Relaxed surfaces of YMg5Zr4 (Cmmm)

Miller indices refer to the conventional cell with roughly a = 4.5 Å, b = 23.5 Å, c = 4.5 Å. A slab's termination, or an adsorbate's site, needn't be the most stable one. Unless it was free, the lattice is the bulk crystal's, which may come from another functional.

A (010) slab (5 Mg, 1 Y and 4 Zr atoms), relaxed in r2SCAN with the first 2 atoms held:
10
Lattice="4.4021 0 0 0 4.5044 0 0 0 24.9252" pbc="T T F"
Zr 0 2.252 12.293
Zr 2.201 0 12.361
Mg 2.201 0 7.807
Mg 0 2.252 7.803
Zr 0 0 10.089
Zr 2.201 2.252 10.083
Mg 0 0 14.775
Mg 2.201 2.252 14.767
Mg 0 2.252 16.908
Y 2.201 0 17.415
